Relaxed structures from a DFT study of the Ru vacancy on hcp Ru(10-11)

They can include metastable forms and reference structures, such as a clean host or a free molecule. Learned potentials proposed many of the starting structures, and made any amorphous part.

A slab (Ru79), relaxed in r2SCAN with the first 32 atoms held:
79
Lattice="10.8169 0 0 5.4085 9.726 0 0 0 24" pbc="T T F"
Ru 4.056 3.953 6.5
Ru 6.761 3.953 6.5
Ru 9.465 3.953 6.5
Ru 12.169 3.953 6.5
Ru 5.409 8.816 6.5
Ru 8.113 8.816 6.5
Ru 10.817 8.816 6.5
Ru 13.521 8.816 6.5
Ru 1.352 1.334 6.842
Ru 4.056 1.334 6.842
Ru 6.761 1.334 6.842
Ru 9.465 1.334 6.842
Ru 5.409 6.197 6.842
Ru 8.113 6.197 6.842
Ru 10.817 6.197 6.842
Ru 13.521 6.197 6.842
Ru 2.704 2.826 8.552
Ru 5.409 2.826 8.552
Ru 8.113 2.826 8.552
Ru 10.817 2.826 8.552
Ru 6.761 7.689 8.552
Ru 9.465 7.689 8.552
Ru 12.169 7.689 8.552
Ru 14.873 7.689 8.552
Ru 2.704 0.206 8.895
Ru 5.409 0.206 8.895
Ru 8.113 0.206 8.895
Ru 10.817 0.206 8.895
Ru 4.056 5.069 8.895
Ru 6.761 5.069 8.895
Ru 9.465 5.069 8.895
Ru 12.169 5.069 8.895
Ru 1.356 1.697 10.599
Ru 4.053 1.697 10.599
Ru 6.762 1.697 10.596
Ru 9.464 1.697 10.596
Ru 5.409 6.57 10.61
Ru 8.113 6.561 10.611
Ru 10.817 6.57 10.61
Ru 13.521 6.567 10.604
Ru 2.704 3.939 10.945
Ru 8.113 3.948 10.944
Ru 12.165 8.809 10.941
Ru 14.877 8.809 10.941
Ru 5.398 3.938 10.96
Ru 10.827 3.938 10.96
Ru 6.768 8.808 10.951
Ru 9.457 8.808 10.951
Ru 2.704 0.555 12.716
Ru 5.397 0.569 12.682
Ru 8.113 0.556 12.672
Ru 10.828 0.569 12.682
Ru 4.053 5.426 12.69
Ru 6.762 5.427 12.687
Ru 9.463 5.427 12.687
Ru 12.172 5.426 12.69
Ru 4.057 2.799 13.003
Ru 6.768 2.793 13.007
Ru 9.457 2.793 13.007
Ru 12.168 2.799 13.002
Ru 5.417 7.675 13.036
Ru 8.113 7.653 13.019
Ru 10.808 7.675 13.036
Ru 13.521 7.658 13.013
Ru 6.753 9.21 14.645
Ru 9.472 9.21 14.645
Ru 2.704 4.322 14.668
Ru 5.395 4.298 14.662
Ru 10.831 4.298 14.662
Ru 8.113 4.351 14.685
Ru 12.183 9.185 14.667
Ru 14.859 9.185 14.667
Ru 8.113 1.671 14.922
Ru 4.059 6.536 14.947
Ru 6.747 6.53 14.947
Ru 9.478 6.53 14.947
Ru 12.166 6.535 14.947
Ru 5.429 1.679 14.951
Ru 10.797 1.679 14.95

A slab (Ru79), relaxed in r2SCAN with the first 32 atoms held:
79
Lattice="10.8169 0 0 5.4085 9.726 0 0 0 24" pbc="T T F"
Ru 4.056 3.953 6.5
Ru 6.761 3.953 6.5
Ru 9.465 3.953 6.5
Ru 12.169 3.953 6.5
Ru 5.409 8.816 6.5
Ru 8.113 8.816 6.5
Ru 10.817 8.816 6.5
Ru 13.521 8.816 6.5
Ru 1.352 1.334 6.842
Ru 4.056 1.334 6.842
Ru 6.761 1.334 6.842
Ru 9.465 1.334 6.842
Ru 5.409 6.197 6.842
Ru 8.113 6.197 6.842
Ru 10.817 6.197 6.842
Ru 13.521 6.197 6.842
Ru 2.704 2.826 8.552
Ru 5.409 2.826 8.552
Ru 8.113 2.826 8.552
Ru 10.817 2.826 8.552
Ru 6.761 7.689 8.552
Ru 9.465 7.689 8.552
Ru 12.169 7.689 8.552
Ru 14.873 7.689 8.552
Ru 2.704 0.206 8.895
Ru 5.409 0.206 8.895
Ru 8.113 0.206 8.895
Ru 10.817 0.206 8.895
Ru 4.056 5.069 8.895
Ru 6.761 5.069 8.895
Ru 9.465 5.069 8.895
Ru 12.169 5.069 8.895
Ru 1.353 1.701 10.608
Ru 4.056 1.7 10.608
Ru 6.761 1.702 10.603
Ru 9.464 1.702 10.603
Ru 5.403 6.552 10.621
Ru 8.113 6.569 10.608
Ru 10.823 6.552 10.621
Ru 13.521 6.563 10.59
Ru 2.704 3.948 10.95
Ru 5.412 3.941 10.948
Ru 8.113 3.947 10.939
Ru 10.814 3.941 10.948
Ru 6.755 8.805 10.95
Ru 9.47 8.806 10.95
Ru 12.169 8.811 10.942
Ru 14.874 8.811 10.942
Ru 2.704 0.578 12.694
Ru 5.405 0.566 12.691
Ru 8.113 0.558 12.689
Ru 10.821 0.566 12.69
Ru 4.039 5.43 12.663
Ru 6.766 5.426 12.692
Ru 9.459 5.426 12.692
Ru 12.186 5.43 12.663
Ru 4.037 2.797 13.021
Ru 6.77 2.792 13.018
Ru 9.456 2.792 13.018
Ru 12.188 2.797 13.022
Ru 5.412 7.665 13.027
Ru 8.113 7.669 13.024
Ru 10.814 7.665 13.027
Ru 13.521 7.665 12.98
Ru 8.113 4.336 14.673
Ru 5.405 4.36 14.661
Ru 10.821 4.359 14.661
Ru 6.767 9.213 14.676
Ru 9.459 9.213 14.676
Ru 12.17 9.164 14.669
Ru 14.872 9.164 14.668
Ru 2.705 1.688 14.941
Ru 5.411 1.691 14.935
Ru 8.113 1.664 14.944
Ru 10.815 1.691 14.935
Ru 3.956 6.501 14.933
Ru 12.27 6.5 14.933
Ru 6.762 6.547 14.955
Ru 9.463 6.546 14.955

A slab (Ru143), relaxed in r2SCAN with the first 72 atoms held:
143
Lattice="8.1127 -9.726 0 8.1127 9.726 0 0 0 26" pbc="T T F"
Ru 5.409 -4.645 6.5
Ru 8.113 -4.645 6.5
Ru 10.817 -4.645 6.5
Ru 1.352 0.218 6.5
Ru 4.056 0.218 6.5
Ru 6.761 0.218 6.5
Ru 9.465 0.218 6.5
Ru 12.169 0.218 6.5
Ru 14.873 0.218 6.5
Ru 5.409 5.081 6.5
Ru 8.113 5.081 6.5
Ru 10.817 5.081 6.5
Ru 8.113 -7.264 6.842
Ru 4.056 -2.401 6.842
Ru 6.761 -2.401 6.842
Ru 9.465 -2.401 6.842
Ru 12.169 -2.401 6.842
Ru 2.704 2.462 6.842
Ru 5.409 2.462 6.842
Ru 8.113 2.462 6.842
Ru 10.817 2.462 6.842
Ru 13.521 2.462 6.842
Ru 6.761 7.325 6.842
Ru 9.465 7.325 6.842
Ru 6.761 -5.773 8.553
Ru 9.465 -5.773 8.553
Ru 2.704 -0.91 8.553
Ru 5.409 -0.91 8.553
Ru 8.113 -0.91 8.553
Ru 10.817 -0.91 8.553
Ru 13.521 -0.91 8.553
Ru 4.056 3.953 8.553
Ru 6.761 3.953 8.553
Ru 9.465 3.953 8.553
Ru 12.169 3.953 8.553
Ru 8.113 8.816 8.553
Ru 5.409 -3.529 8.895
Ru 8.113 -3.529 8.895
Ru 10.817 -3.529 8.895
Ru 1.352 1.334 8.895
Ru 4.056 1.334 8.895
Ru 6.761 1.334 8.895
Ru 9.465 1.334 8.895
Ru 12.169 1.334 8.895
Ru 14.873 1.334 8.895
Ru 5.409 6.197 8.895
Ru 8.113 6.197 8.895
Ru 10.817 6.197 8.895
Ru 8.113 -6.9 10.605
Ru 4.056 -2.037 10.605
Ru 6.761 -2.037 10.605
Ru 9.465 -2.037 10.605
Ru 12.169 -2.037 10.605
Ru 2.704 2.826 10.605
Ru 5.409 2.826 10.605
Ru 8.113 2.826 10.605
Ru 10.817 2.826 10.605
Ru 13.521 2.826 10.605
Ru 6.761 7.689 10.605
Ru 9.465 7.689 10.605
Ru 8.113 -9.52 10.947
Ru 4.056 -4.657 10.947
Ru 6.761 -4.657 10.947
Ru 9.465 -4.657 10.947
Ru 12.169 -4.657 10.947
Ru 2.704 0.206 10.947
Ru 5.408 0.206 10.947
Ru 8.113 0.206 10.947
Ru 10.817 0.206 10.947
Ru 13.521 0.206 10.947
Ru 6.761 5.069 10.947
Ru 9.465 5.069 10.947
Ru 6.759 -8.03 12.645
Ru 9.468 -8.032 12.645
Ru 10.817 -3.168 12.648
Ru 4.053 1.694 12.645
Ru 6.763 1.696 12.645
Ru 9.465 1.695 12.647
Ru 12.169 1.695 12.647
Ru 2.704 -3.165 12.653
Ru 5.41 -3.157 12.656
Ru 8.111 -3.17 12.652
Ru 13.523 -3.17 12.652
Ru 8.111 6.569 12.656
Ru 5.408 -5.78 12.992
Ru 8.124 -5.794 13.011
Ru 10.817 -5.788 12.996
Ru 1.359 -0.918 13.001
Ru 4.05 -0.918 13.001
Ru 6.759 -0.918 12.995
Ru 9.467 -0.922 12.993
Ru 12.166 -0.922 12.993
Ru 14.875 -0.918 12.994
Ru 5.397 3.932 13.011
Ru 8.113 3.945 12.992
Ru 10.817 3.944 12.997
Ru 8.123 -9.159 14.733
Ru 4.059 -4.299 14.743
Ru 6.759 -4.298 14.739
Ru 9.469 -4.3 14.742
Ru 12.165 -4.3 14.742
Ru 5.398 0.567 14.733
Ru 8.113 0.559 14.733
Ru 10.817 0.57 14.738
Ru 13.52 0.559 14.733
Ru 6.762 5.428 14.739
Ru 9.462 5.426 14.743
Ru 2.704 0.556 14.761
Ru 9.468 -6.93 15.046
Ru 4.053 2.796 15.046
Ru 6.75 -6.93 15.057
Ru 2.704 -2.071 15.062
Ru 8.113 -2.068 15.06
Ru 10.817 -2.061 15.057
Ru 13.521 -2.068 15.06
Ru 5.401 -2.048 15.081
Ru 6.771 2.796 15.057
Ru 9.466 2.796 15.06
Ru 12.167 2.796 15.06
Ru 8.12 7.678 15.081
Ru 5.41 -5.391 16.723
Ru 8.126 -5.423 16.708
Ru 10.817 -5.397 16.718
Ru 1.356 -0.508 16.695
Ru 4.052 -0.508 16.695
Ru 6.775 -0.544 16.722
Ru 9.474 -0.525 16.714
Ru 12.16 -0.525 16.714
Ru 14.859 -0.543 16.721
Ru 5.395 4.302 16.708
Ru 8.111 4.335 16.723
Ru 10.817 4.351 16.722
Ru 8.097 -8.045 17
Ru 4.057 -3.181 17
Ru 6.777 -3.187 17.003
Ru 9.46 -3.188 16.996
Ru 12.174 -3.188 16.996
Ru 5.424 1.68 16.999
Ru 8.091 1.671 16.987
Ru 10.817 1.689 17.004
Ru 13.543 1.671 16.987
Ru 6.744 6.539 17.003
Ru 9.464 6.545 17

A slab (Ru143), relaxed in r2SCAN with the first 72 atoms held:
143
Lattice="8.1127 -9.726 0 8.1127 9.726 0 0 0 26" pbc="T T F"
Ru 5.409 -4.645 6.5
Ru 8.113 -4.645 6.5
Ru 10.817 -4.645 6.5
Ru 1.352 0.218 6.5
Ru 4.056 0.218 6.5
Ru 6.761 0.218 6.5
Ru 9.465 0.218 6.5
Ru 12.169 0.218 6.5
Ru 14.873 0.218 6.5
Ru 5.409 5.081 6.5
Ru 8.113 5.081 6.5
Ru 10.817 5.081 6.5
Ru 8.113 -7.264 6.842
Ru 4.056 -2.401 6.842
Ru 6.761 -2.401 6.842
Ru 9.465 -2.401 6.842
Ru 12.169 -2.401 6.842
Ru 2.704 2.462 6.842
Ru 5.409 2.462 6.842
Ru 8.113 2.462 6.842
Ru 10.817 2.462 6.842
Ru 13.521 2.462 6.842
Ru 6.761 7.325 6.842
Ru 9.465 7.325 6.842
Ru 6.761 -5.773 8.553
Ru 9.465 -5.773 8.553
Ru 2.704 -0.91 8.553
Ru 5.409 -0.91 8.553
Ru 8.113 -0.91 8.553
Ru 10.817 -0.91 8.553
Ru 13.521 -0.91 8.553
Ru 4.056 3.953 8.553
Ru 6.761 3.953 8.553
Ru 9.465 3.953 8.553
Ru 12.169 3.953 8.553
Ru 8.113 8.816 8.553
Ru 5.409 -3.529 8.895
Ru 8.113 -3.529 8.895
Ru 10.817 -3.529 8.895
Ru 1.352 1.334 8.895
Ru 4.056 1.334 8.895
Ru 6.761 1.334 8.895
Ru 9.465 1.334 8.895
Ru 12.169 1.334 8.895
Ru 14.873 1.334 8.895
Ru 5.409 6.197 8.895
Ru 8.113 6.197 8.895
Ru 10.817 6.197 8.895
Ru 8.113 -6.9 10.605
Ru 4.056 -2.037 10.605
Ru 6.761 -2.037 10.605
Ru 9.465 -2.037 10.605
Ru 12.169 -2.037 10.605
Ru 2.704 2.826 10.605
Ru 5.409 2.826 10.605
Ru 8.113 2.826 10.605
Ru 10.817 2.826 10.605
Ru 13.521 2.826 10.605
Ru 6.761 7.689 10.605
Ru 9.465 7.689 10.605
Ru 8.113 -9.52 10.947
Ru 4.056 -4.657 10.947
Ru 6.761 -4.657 10.947
Ru 9.465 -4.657 10.947
Ru 12.169 -4.657 10.947
Ru 2.704 0.206 10.947
Ru 5.408 0.206 10.947
Ru 8.113 0.206 10.947
Ru 10.817 0.206 10.947
Ru 13.521 0.206 10.947
Ru 6.761 5.069 10.947
Ru 9.465 5.069 10.947
Ru 6.759 -8.031 12.649
Ru 10.817 -3.168 12.635
Ru 6.762 1.695 12.649
Ru 9.464 1.697 12.649
Ru 12.17 1.697 12.649
Ru 9.466 -8.027 12.652
Ru 2.704 -3.161 12.653
Ru 5.407 -3.166 12.65
Ru 8.12 -3.178 12.668
Ru 13.514 -3.178 12.668
Ru 4.056 1.699 12.652
Ru 8.114 6.56 12.65
Ru 5.408 -5.782 12.993
Ru 8.108 -5.787 12.997
Ru 10.817 -5.779 12.998
Ru 1.352 -0.92 12.995
Ru 4.057 -0.92 12.995
Ru 6.767 -0.926 12.998
Ru 9.466 -0.918 12.993
Ru 12.168 -0.918 12.993
Ru 14.867 -0.926 12.998
Ru 5.413 3.939 12.997
Ru 8.113 3.944 12.993
Ru 10.817 3.94 12.995
Ru 8.114 -9.157 14.742
Ru 4.057 -4.303 14.74
Ru 6.756 -4.296 14.746
Ru 9.486 -4.3 14.717
Ru 12.148 -4.3 14.717
Ru 2.704 0.576 14.741
Ru 5.408 0.569 14.742
Ru 8.113 0.56 14.743
Ru 10.817 0.563 14.739
Ru 13.521 0.56 14.743
Ru 6.764 5.43 14.746
Ru 9.464 5.423 14.74
Ru 10.817 -2.064 15.018
Ru 6.753 -6.927 15.056
Ru 9.484 -6.929 15.063
Ru 2.704 -2.061 15.066
Ru 5.404 -2.054 15.071
Ru 8.112 -2.067 15.064
Ru 13.522 -2.067 15.064
Ru 4.037 2.797 15.063
Ru 6.769 2.799 15.056
Ru 9.461 2.793 15.067
Ru 12.173 2.793 15.067
Ru 8.117 7.672 15.071
Ru 5.426 -5.39 16.72
Ru 8.117 -5.361 16.706
Ru 9.47 -0.558 16.716
Ru 12.164 -0.558 16.716
Ru 1.354 -0.504 16.721
Ru 4.055 -0.504 16.721
Ru 6.755 -0.534 16.718
Ru 14.879 -0.534 16.718
Ru 8.095 4.336 16.72
Ru 10.817 4.333 16.721
Ru 5.404 4.365 16.706
Ru 8.112 -8.025 16.988
Ru 4.058 -3.189 16.997
Ru 6.76 -3.172 17.012
Ru 9.572 -3.213 16.985
Ru 12.062 -3.213 16.985
Ru 2.704 1.694 16.987
Ru 5.409 1.701 16.988
Ru 8.114 1.676 17.001
Ru 10.817 1.664 16.998
Ru 13.52 1.676 17.001
Ru 9.464 6.537 16.997
Ru 6.761 6.554 17.012
